Relaxed structures: I41/amd Sn(110) on P6/mmm YGa2(11-20)

9 cells of Sn(110) on 4 of YGa2(11-20), with [1-10] along [0001]; the film is strained by +0.6% and −0.4% in the plane and +0.1% along its normal. The learned potential PET-MAD placed the film on the substrate, for up to three pairs of terminations. DFT then relaxed up to 6 Å on each side of the interface, with the rest of the substrate held and the rest of the film rigid, and the same atoms of each slab alone.

The interface (Ga48Sn54Y24), relaxed in r2SCAN+rVV10:
126
Lattice="-8.2213 0 0 -4.1106 -14.4238 0 0 0 38.4" pbc="T T F"
Ga -10.28 -13.161 7.621
Ga -6.169 -13.161 7.621
Ga -10.277 -8.484 7.618
Ga -6.167 -8.484 7.618
Ga -6.169 -5.949 7.621
Ga -2.058 -5.949 7.621
Ga -6.167 -1.272 7.618
Ga -2.056 -1.272 7.618
Y -8.221 -10.819 7.916
Y -4.11 -10.819 7.916
Y -8.221 -3.608 7.916
Y -4.11 -3.608 7.916
Ga -10.284 -12.054 9.881
Ga -6.174 -12.054 9.881
Ga -10.279 -9.579 9.884
Ga -6.169 -9.579 9.884
Y -8.22 -7.212 9.892
Y -4.109 -7.212 9.892
Ga -6.174 -4.842 9.881
Ga -2.063 -4.842 9.881
Ga -6.169 -2.367 9.884
Ga -2.058 -2.367 9.884
Y -8.22 0 9.892
Y -4.109 0 9.892
Ga -10.275 -13.215 12.014
Ga -6.164 -13.215 12.014
Y -8.221 -10.819 11.995
Y -4.11 -10.819 11.995
Ga -10.277 -8.419 12.015
Ga -6.166 -8.419 12.015
Ga -6.164 -6.003 12.014
Ga -2.054 -6.003 12.014
Y -8.221 -3.607 11.995
Y -4.11 -3.607 11.995
Ga -6.166 -1.207 12.015
Ga -2.055 -1.207 12.015
Ga -10.268 -12.005 14.092
Ga -6.159 -12.005 14.091
Ga -10.292 -9.609 14.112
Ga -6.175 -9.607 14.113
Y -8.225 -7.217 14.117
Y -4.117 -7.217 14.129
Ga -6.174 -4.823 14.111
Ga -2.058 -4.822 14.108
Ga -6.18 -2.426 14.089
Ga -2.058 -2.425 14.089
Y -8.22 -0.002 14.087
Y -4.106 -0.006 14.101
Ga -10.279 -13.192 16.175
Ga -6.159 -13.196 16.171
Y -8.223 -10.829 16.218
Y -4.117 -10.83 16.215
Ga -10.267 -8.44 16.225
Ga -6.18 -8.434 16.226
Ga -6.174 -6.003 16.22
Ga -2.069 -6.015 16.203
Y -8.234 -3.616 16.219
Y -4.118 -3.597 16.198
Ga -6.165 -1.232 16.165
Ga -2.028 -1.239 16.175
Y -4.103 -0.024 17.944
Y -12.322 -14.411 17.973
Y -8.241 -7.221 18.192
Y -4.122 -7.217 18.191
Ga -2.173 -4.835 18.334
Ga -10.248 -12.113 18.436
Ga -6.159 -12.142 18.447
Ga -10.351 -9.594 18.394
Ga -6.158 -9.606 18.395
Ga -6.18 -4.833 18.376
Ga -6.165 -2.303 18.421
Ga -2.035 -2.312 18.45
Sn -8.337 -4.639 20.042
Sn -8.265 -9.813 20.127
Sn -4.167 -9.546 20.303
Sn -4.188 -4.827 20.267
Sn -8.216 -12.747 20.418
Sn -4.077 -12.468 20.378
Sn -4.123 -1.896 20.368
Sn -8.169 -1.77 20.422
Sn -8.228 -7.202 21.622
Sn -3.003 -7.159 21.83
Sn -2.085 -1.17 22.548
Sn -10.248 -13.326 22.619
Sn -6.173 -12.487 22.586
Sn -6.17 -9.375 22.67
Sn -6.079 -5.364 22.713
Sn -2.072 -4.239 22.67
Sn -6.125 -2.163 22.672
Sn -10.182 -10.138 22.774
Sn -4.249 -6.972 24.548
Sn -8.289 -11.747 24.62
Sn -8.323 -8.39 24.628
Sn -4.216 -0.498 24.581
Sn -4.19 -13.273 24.664
Sn -4.176 -10.12 24.739
Sn -8.34 -5.17 24.681
Sn -4.183 -3.703 24.695
Sn -8.327 -1.962 24.659
Sn -6.317 -13.88 26.71
Sn -10.427 -12.277 26.71
Sn -6.317 -10.675 26.71
Sn -10.427 -9.072 26.71
Sn -6.317 -7.469 26.71
Sn -2.206 -5.866 26.71
Sn -6.317 -4.264 26.71
Sn -2.206 -2.661 26.71
Sn -6.317 -1.059 26.71
Sn -8.37 -13.09 28.841
Sn -4.26 -11.487 28.841
Sn -8.37 -9.884 28.841
Sn -4.26 -8.282 28.841
Sn -8.37 -6.679 28.841
Sn -4.26 -5.076 28.841
Sn -8.37 -3.474 28.841
Sn -4.26 -1.871 28.841
Sn -0.149 -0.268 28.841
Sn -10.427 -13.886 30.831
Sn -6.317 -12.284 30.831
Sn -10.427 -10.681 30.831
Sn -6.317 -9.079 30.831
Sn -2.206 -7.476 30.831
Sn -6.317 -5.873 30.831
Sn -2.206 -4.271 30.831
Sn -6.317 -2.668 30.831
Sn -2.206 -1.065 30.831

The strained slab of I41/amd Sn(110) alone (Sn54), relaxed in r2SCAN+rVV10:
54
Lattice="-8.2213 0 0 -4.1106 -14.4238 0 0 0 24" pbc="T T F"
Sn -8.093 -13.739 6.815
Sn -3.983 -12.136 6.815
Sn -8.093 -10.534 6.815
Sn -3.983 -8.931 6.815
Sn -8.093 -7.329 6.815
Sn -3.983 -5.726 6.815
Sn -8.093 -4.123 6.815
Sn -3.983 -2.52 6.814
Sn -8.093 -0.918 6.815
Sn -10.368 -13.853 8.729
Sn -6.257 -12.251 8.729
Sn -10.368 -10.648 8.729
Sn -6.257 -9.045 8.729
Sn -2.146 -7.443 8.729
Sn -6.257 -5.84 8.729
Sn -2.147 -4.237 8.729
Sn -6.257 -2.634 8.729
Sn -2.147 -1.032 8.729
Sn -4.205 -13.488 10.985
Sn -8.316 -11.885 10.984
Sn -4.205 -10.283 10.985
Sn -8.316 -8.68 10.984
Sn -4.205 -7.077 10.984
Sn -8.316 -5.474 10.984
Sn -4.205 -3.872 10.984
Sn -8.316 -2.269 10.984
Sn -4.205 -0.667 10.984
Sn -6.414 -13.836 12.999
Sn -10.524 -12.233 12.999
Sn -6.414 -10.631 12.999
Sn -10.524 -9.028 12.999
Sn -6.414 -7.426 12.999
Sn -2.303 -5.823 12.999
Sn -6.414 -4.22 12.999
Sn -2.303 -2.618 12.999
Sn -6.414 -1.015 12.999
Sn -8.467 -13.046 15.13
Sn -4.357 -11.443 15.13
Sn -8.467 -9.841 15.13
Sn -4.357 -8.238 15.13
Sn -8.467 -6.635 15.13
Sn -4.357 -5.033 15.13
Sn -8.467 -3.43 15.13
Sn -4.357 -1.827 15.13
Sn -0.246 -0.225 15.13
Sn -10.524 -13.843 17.12
Sn -6.414 -12.24 17.12
Sn -10.524 -10.638 17.12
Sn -6.414 -9.035 17.12
Sn -2.303 -7.432 17.12
Sn -6.414 -5.83 17.12
Sn -2.303 -4.227 17.12
Sn -6.414 -2.624 17.12
Sn -2.303 -1.022 17.12
